Relaxed structures: Pm-3m RbHgF3(100) on P63mc CdSe(10-10)

3 cells of RbHgF3(100) on 2 of CdSe(10-10), with [010] along [1-210]; the film is strained by +3.7% and −4.4% in the plane and +0.7% along its normal. The learned potential PET-MAD placed the film on the substrate, for up to three pairs of terminations. DFT then relaxed up to 6 Å on each side of the interface, with the rest of the substrate held and the rest of the film rigid, and the same atoms of each slab alone.

The interface (24 Cd, 45 F, 15 Hg, 15 Rb and 24 Se atoms), relaxed in r2SCAN+rVV10:
123
Lattice="4.3285 0 0 0 14.0974 0 0 0 56" pbc="T T F"
Se 2.163 4.154 6.745
Se 2.163 11.203 6.745
Cd 2.167 6.536 7.582
Cd 2.167 13.584 7.582
Cd 0 3.524 8.094
Cd 0 10.572 8.094
Se 0.001 0.805 8.213
Se 0.001 7.853 8.213
Se 4.328 4.354 10.647
Se 4.328 11.402 10.647
Cd 0.001 7.003 10.733
Cd 0.001 14.052 10.733
Se 2.164 0.87 11.925
Cd 2.164 3.523 11.925
Se 2.164 7.919 11.925
Cd 2.164 10.571 11.925
Se 2.164 4.394 14.424
Cd 2.164 7.047 14.424
Se 2.164 11.443 14.424
Cd 2.164 14.096 14.424
Se 0 0.87 15.674
Cd 0 3.523 15.674
Se 0 7.919 15.674
Cd 0 10.571 15.674
Se 0 4.394 18.173
Cd 0 7.047 18.173
Se 0 11.443 18.173
Cd 0 14.096 18.173
Se 2.164 0.87 19.422
Cd 2.164 3.523 19.422
Se 2.164 7.919 19.422
Cd 2.164 10.571 19.422
Se 2.164 4.394 21.921
Cd 2.164 7.047 21.921
Se 2.164 11.443 21.921
Cd 2.164 14.096 21.921
Se 4.31 8.019 23.092
Se 4.324 0.837 23.178
Cd 4.285 3.501 23.241
Cd 0.005 10.663 23.203
Cd 4.01 6.788 25.39
Se 0.769 4.491 25.543
Cd 0.226 0.017 25.743
Se 0.739 11.507 25.686
Se 2.401 1.357 26.464
Se 1.975 7.959 26.589
Cd 3.021 10.35 26.8
Cd 3.856 4.034 27.718
F 3.015 12.1 28.319
F 1.857 4.3 28.669
Hg 1.755 6.767 28.741
F 4.192 9.632 28.684
Hg 1.787 1.487 28.843
Hg 0.906 11.539 28.91
F 3.972 5.884 29.127
F 4.035 2.496 29.273
F 1.117 13.509 29.825
F 1.779 1.874 31.049
F 1.669 6.754 30.984
F 1.544 10.816 31.056
Rb 3.507 4.207 31.27
Rb 3.655 8.836 31.266
Rb 3.369 13.595 31.376
Hg 1.4 1.813 33.305
F 3.564 1.813 33.305
F 1.4 4.163 33.305
Hg 1.4 6.512 33.305
F 3.564 6.512 33.305
F 1.4 8.862 33.305
Hg 1.4 11.211 33.305
F 3.564 11.211 33.305
F 1.4 13.561 33.305
F 1.4 1.813 35.585
Rb 3.564 4.163 35.585
F 1.4 6.512 35.585
Rb 3.564 8.862 35.585
F 1.4 11.211 35.585
Rb 3.564 13.561 35.585
Hg 1.4 1.813 37.865
F 3.564 1.813 37.865
F 1.4 4.163 37.865
Hg 1.4 6.512 37.865
F 3.564 6.512 37.865
F 1.4 8.862 37.865
Hg 1.4 11.211 37.865
F 3.564 11.211 37.865
F 1.4 13.561 37.865
F 1.4 1.813 40.145
Rb 3.564 4.163 40.145
F 1.4 6.512 40.145
Rb 3.564 8.862 40.145
F 1.4 11.211 40.145
Rb 3.564 13.561 40.145
Hg 1.4 1.813 42.425
F 3.564 1.813 42.425
F 1.4 4.163 42.425
Hg 1.4 6.512 42.425
F 3.564 6.512 42.425
F 1.4 8.862 42.425
Hg 1.4 11.211 42.425
F 3.564 11.211 42.425
F 1.4 13.561 42.425
Rb 3.563 4.13 44.59
Rb 3.563 8.829 44.59
Rb 3.563 13.528 44.59
F 1.389 1.92 44.693
F 1.389 6.62 44.693
F 1.389 11.319 44.693
F 3.552 1.34 46.763
F 3.552 6.039 46.763
F 3.552 10.738 46.763
F 1.396 4.081 46.914
F 1.396 8.78 46.914
F 1.396 13.48 46.914
Hg 1.389 1.776 46.968
Hg 1.389 6.475 46.968
Hg 1.389 11.174 46.968
Rb 3.561 4.084 48.812
Rb 3.561 8.784 48.812
Rb 3.561 13.483 48.812
F 1.297 1.904 49.185
F 1.297 6.603 49.185
F 1.297 11.302 49.185

The strained slab of Pm-3m RbHgF3(100) alone (45 F, 15 Hg and 15 Rb atoms), relaxed in r2SCAN+rVV10:
75
Lattice="4.3285 0 0 0 14.0974 0 0 0 33.6" pbc="T T F"
F 3.579 1.813 6.525
F 3.579 6.521 6.521
F 3.579 11.22 6.523
Hg 1.414 1.827 6.671
Hg 1.415 6.525 6.672
Hg 1.415 11.224 6.672
F 1.413 4.173 6.92
F 1.413 8.873 6.925
F 1.413 13.572 6.925
F 1.423 1.829 8.939
F 1.435 6.519 8.939
F 1.437 11.22 8.938
Rb 3.579 13.583 8.948
Rb 3.58 4.181 8.956
Rb 3.578 8.883 8.954
Hg 1.424 1.833 11.21
F 3.588 1.833 11.21
F 1.424 4.183 11.21
Hg 1.424 6.533 11.21
F 3.588 6.533 11.21
F 1.424 8.882 11.21
Hg 1.424 11.232 11.21
F 3.588 11.232 11.21
F 1.424 13.581 11.21
F 1.424 1.833 13.49
Rb 3.588 4.183 13.49
F 1.424 6.533 13.49
Rb 3.588 8.882 13.49
F 1.424 11.232 13.49
Rb 3.588 13.581 13.49
Hg 1.424 1.833 15.77
F 3.588 1.833 15.77
F 1.424 4.183 15.77
Hg 1.424 6.533 15.77
F 3.588 6.533 15.77
F 1.424 8.882 15.77
Hg 1.424 11.232 15.77
F 3.588 11.232 15.77
F 1.424 13.581 15.77
F 1.424 1.833 18.05
Rb 3.588 4.183 18.05
F 1.424 6.533 18.05
Rb 3.588 8.882 18.05
F 1.424 11.232 18.05
Rb 3.588 13.581 18.05
Hg 1.424 1.833 20.33
F 3.588 1.833 20.33
F 1.424 4.183 20.33
Hg 1.424 6.533 20.33
F 3.588 6.533 20.33
F 1.424 8.882 20.33
Hg 1.424 11.232 20.33
F 3.588 11.232 20.33
F 1.424 13.581 20.33
Rb 3.587 4.15 22.495
Rb 3.587 8.849 22.495
Rb 3.587 13.548 22.495
F 1.413 1.941 22.598
F 1.413 6.64 22.598
F 1.413 11.339 22.598
F 3.576 1.36 24.669
F 3.576 6.059 24.669
F 3.576 10.759 24.669
F 1.42 4.102 24.82
F 1.42 8.801 24.82
F 1.42 13.5 24.82
Hg 1.413 1.796 24.873
Hg 1.413 6.495 24.873
Hg 1.413 11.194 24.873
Rb 3.585 4.105 26.717
Rb 3.585 8.804 26.717
Rb 3.585 13.503 26.717
F 1.32 1.924 27.091
F 1.32 6.623 27.091
F 1.32 11.322 27.091

The interface (24 Cd, 45 F, 15 Hg, 15 Rb and 24 Se atoms), relaxed in r2SCAN+rVV10:
123
Lattice="4.3285 0 0 0 14.0974 0 0 0 57.6" pbc="T T F"
Se 2.163 4.154 7.269
Se 2.163 11.203 7.269
Cd 2.167 6.536 8.106
Cd 2.167 13.584 8.106
Cd 0 3.524 8.617
Cd 0 10.572 8.617
Se 0.001 0.805 8.737
Se 0.001 7.853 8.737
Se 4.328 4.354 11.171
Se 4.328 11.402 11.171
Cd 0.001 7.003 11.256
Cd 0.001 14.052 11.256
Se 2.164 0.87 12.449
Cd 2.164 3.523 12.449
Se 2.164 7.919 12.449
Cd 2.164 10.571 12.449
Se 2.164 4.394 14.948
Cd 2.164 7.047 14.948
Se 2.164 11.443 14.948
Cd 2.164 14.096 14.948
Se 0 0.87 16.197
Cd 0 3.523 16.197
Se 0 7.919 16.197
Cd 0 10.571 16.197
Se 0 4.394 18.696
Cd 0 7.047 18.696
Se 0 11.443 18.696
Cd 0 14.096 18.696
Se 2.164 0.87 19.946
Cd 2.164 3.523 19.946
Se 2.164 7.919 19.946
Cd 2.164 10.571 19.946
Se 2.164 4.394 22.445
Cd 2.164 7.047 22.445
Se 2.164 11.443 22.445
Cd 2.164 14.096 22.445
Se 0 0.961 23.593
Se 0 7.907 23.661
Cd 0 10.552 23.693
Cd 0 3.624 23.775
Cd 4.324 0.066 26.037
Cd 4.326 7.128 26.188
Se 4.324 11.487 26.179
Se 4.326 4.387 26.34
Cd 2.159 10.472 27.23
Cd 2.162 3.15 27.279
Se 2.16 0.584 27.435
Se 2.162 7.903 27.439
F 2.156 11.119 29.435
F 2.161 3.228 29.514
Rb 4.323 13.358 29.779
Rb 4.324 4.741 30.122
F 2.161 6.616 30.107
Rb 4.324 8.836 30.173
F 4.322 1.674 31.385
Hg 2.158 2.025 31.645
F 2.158 13.74 31.667
F 4.322 11.289 31.76
Hg 2.158 11.419 31.824
F 2.146 4.203 32.23
Hg 2.158 6.656 32.204
F 2.158 9.161 32.198
F 4.323 7.183 32.522
F 2.159 1.813 34.06
F 2.156 11.643 34.127
Rb 4.322 9.323 34.248
Rb 4.323 13.866 34.171
Rb 4.321 4.265 34.317
F 2.158 6.151 34.276
Hg 2.158 2.051 36.413
F 4.322 2.051 36.413
F 2.158 4.4 36.413
Hg 2.158 6.75 36.413
F 4.322 6.75 36.413
F 2.158 9.1 36.413
Hg 2.158 11.449 36.413
F 4.322 11.449 36.413
F 2.158 13.799 36.413
F 2.158 2.051 38.693
Rb 4.322 4.4 38.693
F 2.158 6.75 38.693
Rb 4.322 9.1 38.693
F 2.158 11.449 38.693
Rb 4.322 13.799 38.693
Hg 2.158 2.051 40.973
F 4.322 2.051 40.973
F 2.158 4.4 40.973
Hg 2.158 6.75 40.973
F 4.322 6.75 40.973
F 2.158 9.1 40.973
Hg 2.158 11.449 40.973
F 4.322 11.449 40.973
F 2.158 13.799 40.973
F 2.158 2.051 43.253
Rb 4.322 4.4 43.253
F 2.158 6.75 43.253
Rb 4.322 9.1 43.253
F 2.158 11.449 43.253
Rb 4.322 13.799 43.253
Hg 2.158 2.051 45.533
F 4.322 2.051 45.533
F 2.158 4.4 45.533
Hg 2.158 6.75 45.533
F 4.322 6.75 45.533
F 2.158 9.1 45.533
Hg 2.158 11.449 45.533
F 4.322 11.449 45.533
F 2.158 13.799 45.533
F 2.148 2.047 47.797
F 2.148 6.746 47.797
F 2.148 11.445 47.797
Rb 4.317 4.395 47.853
Rb 4.317 9.094 47.853
Rb 4.317 13.793 47.853
F 2.152 4.385 49.87
F 2.152 9.084 49.87
F 2.152 13.783 49.87
Hg 2.15 2.047 50.096
Hg 2.15 6.746 50.096
Hg 2.15 11.445 50.096
F 4.313 2.027 50.24
F 4.313 6.726 50.24
F 4.313 11.425 50.24

The strained slab of Pm-3m RbHgF3(100) alone (45 F, 15 Hg and 15 Rb atoms), relaxed in r2SCAN+rVV10:
75
Lattice="4.3285 0 0 0 14.0974 0 0 0 33.6" pbc="T T F"
F 2.152 11.636 6.528
F 2.17 2.475 6.561
F 2.024 6.799 6.55
Rb 0.012 4.322 6.917
Rb 4.31 8.887 6.899
Rb 4.32 13.54 6.915
Hg 2.162 2.007 8.72
F 2.156 9.001 8.745
Hg 2.155 11.384 8.739
F 4.326 1.536 8.831
Hg 2.142 6.679 8.763
F 4.32 10.938 8.846
F 2.158 13.705 8.801
F 2.151 4.319 9.01
F 4.303 6.325 8.986
F 2.156 1.993 10.995
F 2.146 6.932 11.017
F 2.157 11.501 10.994
Rb 4.322 4.349 11.107
Rb 4.317 9.049 11.085
Rb 4.326 13.787 11.08
Hg 2.161 2.032 13.271
F 4.325 2.032 13.271
F 2.161 4.381 13.271
Hg 2.161 6.731 13.271
F 4.325 6.731 13.271
F 2.161 9.08 13.271
Hg 2.161 11.43 13.271
F 4.325 11.43 13.271
F 2.161 13.78 13.271
F 2.161 2.032 15.551
Rb 4.325 4.381 15.551
F 2.161 6.731 15.551
Rb 4.325 9.08 15.551
F 2.161 11.43 15.551
Rb 4.325 13.78 15.551
Hg 2.161 2.032 17.831
F 4.325 2.032 17.831
F 2.161 4.381 17.831
Hg 2.161 6.731 17.831
F 4.325 6.731 17.831
F 2.161 9.08 17.831
Hg 2.161 11.43 17.831
F 4.325 11.43 17.831
F 2.161 13.78 17.831
F 2.161 2.032 20.111
Rb 4.325 4.381 20.111
F 2.161 6.731 20.111
Rb 4.325 9.08 20.111
F 2.161 11.43 20.111
Rb 4.325 13.78 20.111
Hg 2.161 2.032 22.391
F 4.325 2.032 22.391
F 2.161 4.381 22.391
Hg 2.161 6.731 22.391
F 4.325 6.731 22.391
F 2.161 9.08 22.391
Hg 2.161 11.43 22.391
F 4.325 11.43 22.391
F 2.161 13.78 22.391
F 2.151 2.028 24.654
Rb 4.32 4.376 24.71
F 2.151 6.727 24.654
Rb 4.32 9.075 24.71
F 2.151 11.426 24.654
Rb 4.32 13.774 24.71
F 2.155 4.366 26.727
F 2.155 9.065 26.727
F 2.155 13.764 26.727
Hg 2.153 2.028 26.953
Hg 2.153 6.727 26.953
Hg 2.153 11.426 26.953
F 4.316 2.008 27.098
F 4.316 6.707 27.098
F 4.316 11.406 27.098
